Relaxed structures: Pnma SnS(100) on Fd-3m Si(111)

3 cells of SnS(100) on 4 of Si(111), with [010] along [10-1]; the film is strained by +0.2% and −3.1% in the plane and +1.1% along its normal. The learned potential PET-MAD placed the film on the substrate, for up to three pairs of terminations. DFT then relaxed up to 6 Å on each side of the interface, with the rest of the substrate held and the rest of the film rigid, and the same atoms of each slab alone.

The interface (4 H, 24 S, 64 Si and 24 Sn atoms), relaxed in r2SCAN+rVV10:
116
Lattice="3.8403 0 0 0 13.3032 0 0 0 60.48" pbc="T T F"
H 0.012 0.006 6.668
H 1.932 3.332 6.668
H 0.012 6.657 6.668
H 1.932 9.983 6.668
Si 0.009 0.004 8.162
Si 1.929 3.33 8.162
Si 0.009 6.655 8.162
Si 1.929 9.981 8.162
Si 1.928 1.111 8.918
Si 0.008 4.437 8.918
Si 1.928 7.763 8.918
Si 0.008 11.088 8.918
Si 1.929 1.112 11.267
Si 0.009 4.438 11.267
Si 1.929 7.764 11.267
Si 0.009 11.09 11.267
Si 0.01 2.22 12.047
Si 1.93 5.546 12.047
Si 0.01 8.872 12.047
Si 1.93 12.198 12.047
Si 0 2.217 14.394
Si 1.92 5.543 14.394
Si 0 8.869 14.394
Si 1.92 12.195 14.394
Si 0 0 15.177
Si 1.92 3.326 15.177
Si 0 6.652 15.177
Si 1.92 9.977 15.177
Si 0 0 17.529
Si 1.92 3.326 17.529
Si 0 6.652 17.529
Si 1.92 9.977 17.529
Si 1.92 1.109 18.313
Si 0 4.434 18.313
Si 1.92 7.76 18.313
Si 0 11.086 18.313
Si 1.92 1.109 20.665
Si 0 4.434 20.665
Si 1.92 7.76 20.665
Si 0 11.086 20.665
Si 0 2.217 21.449
Si 1.92 5.543 21.449
Si 0 8.869 21.449
Si 1.92 12.195 21.449
Si 0 2.217 23.8
Si 1.92 5.543 23.8
Si 0 8.869 23.8
Si 1.92 12.195 23.8
Si 0 0 24.584
Si 1.92 3.326 24.584
Si 0 6.652 24.584
Si 1.92 9.977 24.584
Si 3.831 6.62 26.919
Si 1.916 9.993 26.928
Si 3.83 0.002 26.95
Si 1.913 3.325 26.965
Si 1.909 7.758 27.618
Si 3.836 11.076 27.744
Si 1.908 1.106 27.753
Si 3.832 4.434 27.79
Si 1.902 7.751 29.939
Si 1.907 1.112 30.1
Si 3.806 11.122 30.115
Si 3.824 4.403 30.181
Si 3.822 8.834 30.724
Si 1.903 5.612 30.879
Si 1.886 12.221 30.946
Si 3.825 2.168 30.956
S 1.885 6.102 33.034
Sn 3.746 8.039 33.25
Sn 3.174 12.22 33.353
Sn 3.805 2.823 33.612
S 1.88 9.85 33.894
S 1.897 1.129 34.256
S 3.829 7.57 35.739
Sn 1.913 9.319 36.43
S 3.744 12.063 36.505
S 3.768 3.258 36.767
Sn 1.833 0.439 36.93
Sn 1.845 4.839 37.272
Sn 3.767 1.886 39.549
Sn 3.767 6.321 39.549
Sn 3.767 10.755 39.549
S 1.844 3.633 39.906
S 1.844 8.067 39.906
S 1.844 12.502 39.906
S 3.762 1.414 42.156
S 3.762 5.848 42.156
S 3.762 10.283 42.156
Sn 1.843 4.1 42.511
Sn 1.843 8.534 42.511
Sn 1.843 12.969 42.511
Sn 3.759 3.022 45.195
Sn 3.759 7.456 45.195
Sn 3.759 11.89 45.195
S 1.842 1.277 45.554
S 1.842 5.712 45.554
S 1.842 10.146 45.554
S 3.764 3.498 47.796
S 3.764 7.933 47.796
S 3.764 12.367 47.796
Sn 1.844 0.809 48.157
Sn 1.844 5.244 48.157
Sn 1.844 9.678 48.157
Sn 3.76 1.835 50.879
Sn 3.76 6.27 50.879
Sn 3.76 10.704 50.879
S 1.839 3.593 51.237
S 1.839 8.028 51.237
S 1.839 12.462 51.237
S 3.763 1.365 53.438
S 3.763 5.799 53.438
S 3.763 10.234 53.438
Sn 1.842 4.034 53.813
Sn 1.842 8.469 53.813
Sn 1.842 12.903 53.813

The strained slab of Pnma SnS(100) alone (24 S and 24 Sn atoms), relaxed in r2SCAN+rVV10:
48
Lattice="3.8403 0 0 0 13.3032 0 0 0 33.6" pbc="T T F"
Sn 3.756 3.066 6.846
Sn 3.756 7.5 6.847
Sn 3.756 11.936 6.846
S 1.836 1.308 7.228
S 1.835 5.742 7.229
S 1.836 10.177 7.229
S 3.756 3.515 9.412
S 3.756 7.949 9.413
S 3.756 12.383 9.412
Sn 1.837 0.838 9.797
Sn 1.837 5.273 9.797
Sn 1.837 9.707 9.797
Sn 3.761 1.879 12.499
Sn 3.761 6.313 12.499
Sn 3.761 10.747 12.499
S 1.837 3.625 12.855
S 1.837 8.06 12.855
S 1.837 12.494 12.855
S 3.756 1.406 15.105
S 3.756 5.841 15.105
S 3.756 10.275 15.105
Sn 1.837 4.092 15.461
Sn 1.837 8.527 15.461
Sn 1.837 12.961 15.461
Sn 3.753 3.014 18.144
Sn 3.753 7.448 18.144
Sn 3.753 11.883 18.144
S 1.836 1.27 18.504
S 1.836 5.704 18.504
S 1.836 10.139 18.504
S 3.758 3.491 20.745
S 3.758 7.925 20.745
S 3.758 12.359 20.745
Sn 1.837 0.802 21.107
Sn 1.837 5.236 21.107
Sn 1.837 9.67 21.107
Sn 3.754 1.828 23.828
Sn 3.754 6.262 23.828
Sn 3.754 10.696 23.828
S 1.833 3.586 24.186
S 1.833 8.02 24.186
S 1.833 12.455 24.186
S 3.756 1.357 26.387
S 3.756 5.792 26.387
S 3.756 10.226 26.387
Sn 1.836 4.027 26.762
Sn 1.836 8.461 26.762
Sn 1.836 12.895 26.762
